Relaxed structures: R-3m PtCoO2(0001) on I4/mmm Ca4Bi2O(001)

10 cells of PtCoO2(0001) on 3 of Ca4Bi2O(001), with [10-10] along [010]; the film is strained by +0.6% and −3.2% in the plane and +0.7% along its normal. The learned potential PET-MAD placed the film on the substrate, for up to three pairs of terminations. DFT then relaxed up to 6 Å on each side of the interface, with the rest of the substrate held and the rest of the film rigid, and the same atoms of each slab alone.

The interface (18 Bi, 36 Ca, 20 Co, 49 O and 20 Pt atoms), relaxed in r2SCAN+rVV10:
143
Lattice="4.7218 0 0 0 14.1655 0 0 0 48" pbc="T T F"
Ca 4.719 0 7.085
Ca 4.719 4.722 7.085
Ca 4.719 9.444 7.085
Bi 2.355 2.361 7.229
Bi 2.355 7.083 7.229
Bi 2.355 11.805 7.229
O 4.721 4.72 9.547
O 4.721 9.442 9.547
O 4.721 14.164 9.547
Ca 2.358 -0.001 9.61
Ca 0 2.36 9.612
Ca 2.358 4.721 9.61
Ca 0 7.082 9.612
Ca 2.358 9.443 9.61
Ca 0 11.803 9.612
Bi 2.361 2.361 11.93
Bi 2.361 7.083 11.93
Bi 2.361 11.805 11.93
Ca 0 0 12.301
Ca 0 4.722 12.301
Ca 0 9.444 12.301
Ca 2.361 2.361 15.159
Ca 2.361 7.083 15.159
Ca 2.361 11.805 15.159
Bi 0 0 15.53
Bi 0 4.722 15.53
Bi 0 9.444 15.53
Ca 2.361 0 17.847
Ca 0 2.361 17.847
O 2.361 2.361 17.847
Ca 2.361 4.722 17.847
Ca 0 7.083 17.847
O 2.361 7.083 17.847
Ca 2.361 9.444 17.847
Ca 0 11.805 17.847
O 2.361 11.805 17.847
Bi 0 0 20.163
Bi 0 4.722 20.163
Bi 0 9.444 20.163
Ca 2.361 2.361 20.534
Ca 2.361 7.083 20.534
Ca 2.361 11.805 20.534
Ca 0 0 23.392
Ca 0 4.722 23.392
Ca 0 9.444 23.392
Bi 2.361 2.361 23.763
Bi 2.361 7.083 23.763
Bi 2.361 11.805 23.763
O 0.002 4.723 25.913
O 0.029 9.446 25.899
O 4.698 14.163 25.904
Ca 4.713 2.358 26.025
Ca 2.363 4.722 26.028
Ca 0.012 7.087 26.02
Ca 2.389 9.445 26.025
Ca 0.002 11.804 26.013
Ca 2.337 14.164 26.027
Bi 2.416 2.351 28.492
Bi 2.32 7.098 28.49
Bi 2.37 11.8 28.469
Ca 4.658 14.14 28.648
Ca 0.003 4.732 28.656
Ca 0.071 9.459 28.65
Pt 3.511 1.236 30.929
Pt 1.198 2.615 30.925
Pt 3.521 3.987 30.947
Pt 1.228 5.463 30.947
Pt 3.555 6.839 30.923
Pt 1.239 8.213 30.93
Pt 3.527 9.692 30.931
Pt 1.218 11.121 30.913
Pt 3.526 12.502 30.913
Pt 1.215 13.935 30.929
O 3.566 6.844 33.05
O 1.174 11.092 33.044
O 3.558 12.529 33.044
O 3.554 1.175 33.062
O 1.165 2.609 33.052
O 3.557 4.029 33.102
O 1.181 5.421 33.103
O 1.18 8.28 33.062
O 3.56 9.681 33.106
O 1.177 13.94 33.108
Co 0.412 1.181 34.045
Co 2.776 2.603 34.038
Co 0.421 6.851 34.041
Co 2.786 8.273 34.041
Co 0.417 9.685 34.044
Co 2.781 11.098 34.034
Co 0.415 12.521 34.037
Co 2.78 13.934 34.042
Co 0.413 4.021 34.056
Co 2.785 5.434 34.052
O 2.008 1.185 35.028
O 4.362 2.599 35.032
O 2.014 4.015 35.034
O 4.377 5.442 35.038
O 2.012 6.855 35.029
O 4.374 8.268 35.031
O 2.016 9.687 35.028
O 4.369 11.102 35.028
O 2.009 12.516 35.025
O 4.374 13.93 35.032
Pt 2.009 1.187 37.035
Pt 4.37 2.603 37.035
Pt 2.009 4.02 37.035
Pt 4.37 5.437 37.035
Pt 2.009 6.853 37.035
Pt 4.37 8.27 37.035
Pt 2.009 9.686 37.035
Pt 4.37 11.103 37.035
Pt 2.009 12.519 37.035
Pt 4.37 13.936 37.035
O 2.009 1.19 39.004
O 4.37 2.606 39.004
O 2.009 4.023 39.004
O 4.37 5.439 39.004
O 2.009 6.856 39.004
O 4.37 8.272 39.004
O 2.009 9.689 39.004
O 4.37 11.105 39.004
O 2.009 12.522 39.004
O 4.37 13.938 39.004
Co 3.604 1.19 40.019
Co 1.243 2.607 40.019
Co 3.604 4.024 40.019
Co 1.243 5.44 40.019
Co 3.604 6.857 40.019
Co 1.243 8.273 40.019
Co 3.604 9.69 40.019
Co 1.243 11.106 40.019
Co 3.604 12.523 40.019
Co 1.243 13.939 40.019
O 0.469 1.191 40.906
O 2.83 2.608 40.906
O 0.469 4.024 40.906
O 2.83 5.441 40.906
O 0.469 6.857 40.906
O 2.83 8.274 40.906
O 0.469 9.69 40.906
O 2.83 11.107 40.906
O 0.469 12.523 40.906
O 2.83 13.94 40.906

The strained slab of R-3m PtCoO2(0001) alone (20 Co, 40 O and 20 Pt atoms), relaxed in r2SCAN+rVV10:
80
Lattice="4.7218 0 0 0 14.1655 0 0 0 23.04" pbc="T T F"
Pt 3.575 1.187 6.584
Pt 1.214 2.603 6.584
Pt 3.575 4.02 6.584
Pt 1.214 5.436 6.584
Pt 3.575 6.853 6.584
Pt 1.214 8.269 6.584
Pt 3.575 9.686 6.584
Pt 1.214 11.103 6.584
Pt 3.575 12.519 6.584
Pt 1.214 13.936 6.584
O 3.554 1.185 8.642
O 1.193 2.601 8.642
O 3.554 4.018 8.642
O 1.193 5.434 8.642
O 3.554 6.851 8.642
O 1.193 8.268 8.642
O 3.554 9.684 8.642
O 1.193 11.101 8.642
O 3.554 12.517 8.642
O 1.193 13.934 8.642
Co 0.426 1.185 9.621
Co 2.787 2.601 9.621
Co 0.426 4.018 9.621
Co 2.787 5.434 9.621
Co 0.426 6.851 9.621
Co 2.787 8.267 9.621
Co 0.426 9.684 9.621
Co 2.787 11.101 9.621
Co 0.426 12.517 9.621
Co 2.787 13.934 9.621
O 2.018 1.185 10.61
O 4.379 2.601 10.61
O 2.018 4.018 10.61
O 4.379 5.434 10.61
O 2.018 6.851 10.61
O 4.379 8.267 10.61
O 2.018 9.684 10.61
O 4.379 11.1 10.61
O 2.018 12.517 10.61
O 4.379 13.934 10.61
Pt 2.017 1.185 12.616
Pt 4.378 2.602 12.616
Pt 2.017 4.019 12.616
Pt 4.378 5.435 12.616
Pt 2.017 6.852 12.616
Pt 4.378 8.268 12.616
Pt 2.017 9.685 12.616
Pt 4.378 11.101 12.616
Pt 2.017 12.518 12.616
Pt 4.378 13.934 12.616
O 2.017 1.188 14.585
O 4.378 2.604 14.585
O 2.017 4.021 14.585
O 4.378 5.438 14.585
O 2.017 6.854 14.585
O 4.378 8.271 14.585
O 2.017 9.687 14.585
O 4.378 11.104 14.585
O 2.017 12.52 14.585
O 4.378 13.937 14.585
Co 3.612 1.189 15.6
Co 1.251 2.605 15.6
Co 3.612 4.022 15.6
Co 1.251 5.438 15.6
Co 3.612 6.855 15.6
Co 1.251 8.271 15.6
Co 3.612 9.688 15.6
Co 1.251 11.105 15.6
Co 3.612 12.521 15.6
Co 1.251 13.938 15.6
O 0.477 1.189 16.487
O 2.838 2.606 16.487
O 0.477 4.022 16.487
O 2.838 5.439 16.487
O 0.477 6.856 16.487
O 2.838 8.272 16.487
O 0.477 9.689 16.487
O 2.838 11.105 16.487
O 0.477 12.522 16.487
O 2.838 13.938 16.487

The interface (18 Bi, 36 Ca, 20 Co, 49 O and 20 Pt atoms), relaxed in r2SCAN+rVV10:
143
Lattice="4.7218 0 0 0 14.1655 0 0 0 48" pbc="T T F"
Ca 4.719 0 6.725
Ca 4.719 4.722 6.725
Ca 4.719 9.444 6.725
Bi 2.355 2.361 6.869
Bi 2.355 7.083 6.869
Bi 2.355 11.805 6.869
O 4.721 4.72 9.187
O 4.721 9.442 9.187
O 4.721 14.164 9.187
Ca 2.358 -0.001 9.25
Ca 0 2.36 9.252
Ca 2.358 4.721 9.25
Ca 0 7.082 9.252
Ca 2.358 9.443 9.25
Ca 0 11.803 9.252
Bi 2.361 2.361 11.57
Bi 2.361 7.083 11.57
Bi 2.361 11.805 11.57
Ca 0 0 11.941
Ca 0 4.722 11.941
Ca 0 9.444 11.941
Ca 2.361 2.361 14.799
Ca 2.361 7.083 14.799
Ca 2.361 11.805 14.799
Bi 0 0 15.17
Bi 0 4.722 15.17
Bi 0 9.444 15.17
Ca 2.361 0 17.486
Ca 0 2.361 17.486
O 2.361 2.361 17.486
Ca 2.361 4.722 17.486
Ca 0 7.083 17.486
O 2.361 7.083 17.486
Ca 2.361 9.444 17.486
Ca 0 11.805 17.486
O 2.361 11.805 17.486
Bi 0 0 19.803
Bi 0 4.722 19.803
Bi 0 9.444 19.803
Ca 2.361 2.361 20.174
Ca 2.361 7.083 20.174
Ca 2.361 11.805 20.174
Ca 0 0 23.032
Ca 0 4.722 23.032
Ca 0 9.444 23.032
Bi 2.361 2.361 23.403
Bi 2.361 7.083 23.403
Bi 2.361 11.805 23.403
O 4.72 9.445 25.336
O 4.721 0.015 25.351
O 4.72 4.708 25.351
Ca 0.001 2.362 25.727
Ca 2.357 4.726 25.718
Ca 0 7.088 25.71
Ca 2.367 9.445 25.694
Ca 0.002 11.802 25.71
Ca 2.358 14.164 25.717
Bi 2.37 7.098 27.971
Bi 2.374 11.795 27.972
Bi 2.338 2.364 28.166
Ca 0.535 9.453 29.548
Ca 4.554 5.139 29.608
Ca 4.553 13.768 29.608
O 3.755 0.946 31.231
O 3.755 3.798 31.231
O 1.389 5.201 31.232
O 3.761 6.602 31.222
O 1.363 8.068 31.24
O 3.759 9.455 31.235
O 1.362 10.841 31.24
O 3.76 12.307 31.222
O 1.388 13.708 31.231
O 1.388 2.372 31.258
Co 0.625 0.968 32.225
Co 2.975 2.372 32.198
Co 0.625 3.776 32.225
Co 2.977 5.205 32.225
Co 0.617 6.626 32.224
Co 2.974 8.035 32.2
Co 2.974 10.874 32.2
Co 0.617 12.283 32.224
Co 2.977 13.705 32.225
Co 0.611 9.455 32.276
O 2.219 0.962 33.209
O 4.571 2.372 33.211
O 2.219 3.782 33.209
O 4.571 5.207 33.212
O 2.212 6.629 33.206
O 4.556 8.025 33.218
O 2.226 9.455 33.21
O 4.556 10.884 33.218
O 2.211 12.281 33.206
O 4.571 13.702 33.212
Pt 2.207 0.958 35.196
Pt 4.568 2.372 35.197
Pt 2.207 3.786 35.197
Pt 4.565 5.207 35.198
Pt 2.204 6.624 35.196
Pt 4.561 8.032 35.201
Pt 2.21 9.455 35.198
Pt 4.561 10.877 35.201
Pt 2.204 12.285 35.196
Pt 4.565 13.703 35.198
O 2.199 0.955 37.203
O 4.56 2.372 37.203
O 2.199 3.788 37.203
O 4.56 5.205 37.203
O 2.199 6.621 37.203
O 4.56 8.038 37.203
O 2.199 9.455 37.203
O 4.56 10.871 37.203
O 2.199 12.288 37.203
O 4.56 13.704 37.203
Co 3.793 0.954 38.183
Co 1.432 2.371 38.183
Co 3.793 3.787 38.183
Co 1.432 5.204 38.183
Co 3.793 6.62 38.183
Co 1.432 8.037 38.183
Co 3.793 9.453 38.183
Co 1.432 10.87 38.183
Co 3.793 12.286 38.183
Co 1.432 13.703 38.183
O 0.662 0.954 39.133
O 3.023 2.371 39.133
O 0.662 3.787 39.133
O 3.023 5.204 39.133
O 0.662 6.621 39.133
O 3.023 8.037 39.133
O 0.662 9.454 39.133
O 3.023 10.87 39.133
O 0.662 12.287 39.133
O 3.023 13.703 39.133
Pt 0.66 0.979 41.264
Pt 3.021 2.395 41.264
Pt 0.66 3.812 41.264
Pt 3.021 5.228 41.264
Pt 0.66 6.645 41.264
Pt 3.021 8.061 41.264
Pt 0.66 9.478 41.264
Pt 3.021 10.894 41.264
Pt 0.66 12.311 41.264
Pt 3.021 13.727 41.264

The strained slab of R-3m PtCoO2(0001) alone (20 Co, 40 O and 20 Pt atoms), relaxed in r2SCAN+rVV10:
80
Lattice="4.7218 0 0 0 14.1655 0 0 0 23.04" pbc="T T F"
O 3.756 0.958 6.519
O 1.395 2.375 6.519
O 3.756 3.791 6.519
O 1.395 5.208 6.519
O 3.756 6.624 6.519
O 1.395 8.041 6.519
O 3.756 9.457 6.519
O 1.395 10.874 6.519
O 3.756 12.291 6.519
O 1.395 13.707 6.519
Co 0.622 0.958 7.418
Co 2.983 2.375 7.418
Co 0.622 3.791 7.418
Co 2.983 5.208 7.418
Co 0.622 6.624 7.418
Co 2.983 8.041 7.418
Co 0.622 9.457 7.418
Co 2.983 10.874 7.418
Co 0.622 12.29 7.418
Co 2.983 13.707 7.418
O 2.217 0.958 8.441
O 4.578 2.374 8.441
O 2.217 3.791 8.441
O 4.578 5.208 8.441
O 2.217 6.624 8.441
O 4.578 8.041 8.441
O 2.217 9.457 8.441
O 4.578 10.874 8.441
O 2.217 12.29 8.441
O 4.579 13.707 8.441
Pt 2.213 0.959 10.422
Pt 4.574 2.376 10.422
Pt 2.213 3.792 10.422
Pt 4.574 5.209 10.422
Pt 2.213 6.625 10.422
Pt 4.574 8.042 10.422
Pt 2.213 9.459 10.422
Pt 4.574 10.875 10.422
Pt 2.213 12.292 10.422
Pt 4.574 13.708 10.422
O 2.21 0.961 12.426
O 4.571 2.377 12.426
O 2.21 3.794 12.426
O 4.571 5.21 12.426
O 2.21 6.627 12.426
O 4.571 8.043 12.426
O 2.21 9.46 12.426
O 4.571 10.876 12.426
O 2.21 12.293 12.426
O 4.571 13.709 12.426
Co 3.803 0.959 13.406
Co 1.443 2.376 13.406
Co 3.803 3.792 13.406
Co 1.443 5.209 13.406
Co 3.803 6.625 13.406
Co 1.443 8.042 13.406
Co 3.803 9.459 13.406
Co 1.443 10.875 13.406
Co 3.803 12.292 13.406
Co 1.443 13.708 13.406
O 0.673 0.96 14.356
O 3.034 2.376 14.356
O 0.673 3.793 14.356
O 3.034 5.209 14.356
O 0.673 6.626 14.356
O 3.034 8.043 14.356
O 0.673 9.459 14.356
O 3.034 10.876 14.356
O 0.673 12.292 14.356
O 3.034 13.709 14.356
Pt 0.671 0.984 16.488
Pt 3.032 2.4 16.488
Pt 0.671 3.817 16.488
Pt 3.032 5.234 16.488
Pt 0.671 6.65 16.488
Pt 3.032 8.067 16.488
Pt 0.671 9.483 16.488
Pt 3.032 10.9 16.488
Pt 0.671 12.316 16.488
Pt 3.032 13.733 16.488
